Relaxed structures: CrCu3Se4

In CrCu3Se4, a fraction x of the Se atoms was replaced by Te. Every composition used one cell of 8 atoms with 4 of these sites, and the atoms and the lattice relaxed.

CrCu3Se4 (P-43m), spin-polarized, relaxed in MS-B86bl (VASP):
{"group": "P-43m", "cell": {"a": 5.616}, "sites": [["Cr", "1b", 0.5, 0.5, 0.5], ["Cu", "3c", 0, 0.5, 0.5], ["Se", "4e", 0.2599, 0.2599, 0.2599]]}

CrCu3Se4 (P-43m), spin-polarized, relaxed in HSE06 (our DFT code):
{"group": "P-43m", "cell": {"a": 5.691}, "sites": [["Cr", "1b", 0.5, 0.5, 0.5], ["Cu", "3c", 0, 0.5, 0.5], ["Se", "4e", 0.2626, 0.2626, 0.2626]]}

CrCu3Se4 (P-43m), spin-polarized, relaxed in HISS (our DFT code):
{"group": "P-43m", "cell": {"a": 5.688}, "sites": [["Cr", "1b", 0.5, 0.5, 0.5], ["Cu", "3c", 0, 0.5, 0.5], ["Se", "4e", 0.2623, 0.2623, 0.2623]]}

CrCu3TeSe3 (R3m), spin-polarized, relaxed in PBEsol (our DFT code):
{"group": "R3m", "cell": {"a": 8.001, "c": 9.445}, "sites": [["Cr", "3a", 0, 0, 0.5026], ["Cu", "9b", 0.1689, 0.3378, 0.3359], ["Se", "9b", 0.0176, 0.5088, 0.2519], ["Te", "3a", 0, 0, 0.234]]}

CrCu3TeSe3 (R3m), spin-polarized, relaxed in HSE06 (our DFT code):
{"group": "R3m", "cell": {"a": 8.208, "c": 9.86}, "sites": [["Cr", "3a", 0, 0, 0.5021], ["Cu", "9b", 0.17, 0.34, 0.3371], ["Se", "9b", 0.0222, 0.5111, 0.2483], ["Te", "3a", 0, 0, 0.242]]}

CrCu3TeSe3 (R3m), spin-polarized, relaxed in HISS (our DFT code):
{"group": "R3m", "cell": {"a": 8.197, "c": 9.837}, "sites": [["Cr", "3a", 0, 0, 0.502], ["Cu", "9b", 0.1701, 0.3401, 0.3373], ["Se", "9b", 0.0212, 0.5106, 0.2486], ["Te", "3a", 0, 0, 0.2405]]}

CrCu3Te2Se2 (Cmm2), spin-polarized, relaxed in PBEsol (our DFT code):
{"group": "Cmm2", "cell": {"a": 7.877, "b": 8.173, "c": 5.646}, "sites": [["Cr", "2b", 0, 0.5, 0.4951], ["Cu", "2b", 0, 0.5, 0.0063], ["Cu", "4c", 0.25, 0.25, 0.4886], ["Se", "4e", 0, 0.2676, 0.2579], ["Te", "4d", 0.2365, 0, 0.7528]]}

CrCu3Te2Se2 (Cmm2), spin-polarized, relaxed in MS-B86bl (VASP):
{"group": "Cmm2", "cell": {"a": 7.999, "b": 8.317, "c": 5.781}, "sites": [["Cr", "2b", 0, 0.5, 0.4924], ["Cu", "2b", 0, 0.5, 0.0055], ["Cu", "4c", 0.25, 0.25, 0.4925], ["Se", "4e", 0, 0.2702, 0.2603], ["Te", "4d", 0.2411, 0, 0.7482]]}

CrCu3Te2Se2 (Cmm2), spin-polarized, relaxed in HSE06 (our DFT code):
{"group": "Cmm2", "cell": {"a": 8.228, "b": 8.304, "c": 5.852}, "sites": [["Cr", "2b", 0, 0.5, 0.4971], ["Cu", "2b", 0, 0.5, 0.0086], ["Cu", "4c", 0.25, 0.25, 0.4827], ["Se", "4e", 0, 0.2688, 0.2643], ["Te", "4d", 0.245, 0, 0.7502]]}

CrCu3Te2Se2 (Cmm2), spin-polarized, relaxed in HISS (our DFT code):
{"group": "Cmm2", "cell": {"a": 8.239, "b": 8.27, "c": 5.832}, "sites": [["Cr", "2b", 0, 0.5, 0.5008], ["Cu", "2b", 0, 0.5, 0.9909], ["Cu", "4c", 0.25, 0.25, 0.5212], ["Se", "4d", 0.2335, 0.5, 0.7357], ["Te", "4e", 0, 0.2451, 0.2472]]}

CrCu3Te3Se (R3m), spin-polarized, relaxed in PBEsol (our DFT code):
{"group": "R3m", "cell": {"a": 8.036, "c": 10.133}, "sites": [["Cr", "3a", 0, 0, 0.5027], ["Cu", "9b", 0.1698, 0.3396, 0.3357], ["Se", "3a", 0, 0, 0.7321], ["Te", "9b", 0.0105, 0.5052, 0.7527]]}

CrCu3Te3Se (R3m), spin-polarized, relaxed in HSE06 (our DFT code):
{"group": "R3m", "cell": {"a": 8.334, "c": 10.386}, "sites": [["Cr", "3a", 0, 0, 0.5026], ["Cu", "9b", 0.1708, 0.3415, 0.3364], ["Se", "3a", 0, 0, 0.7299], ["Te", "9b", 0.0029, 0.5015, 0.7528]]}

CrCu3Te3Se (R3m), spin-polarized, relaxed in HISS (our DFT code):
{"group": "R3m", "cell": {"a": 8.318, "c": 10.317}, "sites": [["Cr", "3a", 0, 0, 0.5021], ["Cu", "9b", 0.1712, 0.3423, 0.337], ["Se", "3a", 0, 0, 0.7321], ["Te", "9b", 0.0052, 0.5026, 0.7516]]}

CrCu3Te4 (P-43m), spin-polarized, relaxed in r2SCAN (our DFT code):
{"group": "P-43m", "cell": {"a": 5.931}, "sites": [["Cr", "1b", 0.5, 0.5, 0.5], ["Cu", "3c", 0, 0.5, 0.5], ["Te", "4e", 0.2497, 0.2497, 0.2497]]}

CrCu3Te4 (P-43m), spin-polarized, relaxed in MS-B86bl (VASP):
{"group": "P-43m", "cell": {"a": 5.921}, "sites": [["Cr", "1b", 0.5, 0.5, 0.5], ["Cu", "3c", 0, 0.5, 0.5], ["Te", "4e", 0.2515, 0.2515, 0.2515]]}

CrCu3Te4 (P-43m), spin-polarized, relaxed in HSE06 (our DFT code):
{"group": "P-43m", "cell": {"a": 5.989}, "sites": [["Cr", "1b", 0.5, 0.5, 0.5], ["Cu", "3c", 0, 0.5, 0.5], ["Te", "4e", 0.2501, 0.2501, 0.2501]]}

CrCu3Te4 (P-43m), spin-polarized, relaxed in HISS (our DFT code):
{"group": "P-43m", "cell": {"a": 5.97}, "sites": [["Cr", "1b", 0.5, 0.5, 0.5], ["Cu", "3c", 0, 0.5, 0.5], ["Te", "4e", 0.2485, 0.2485, 0.2485]]}
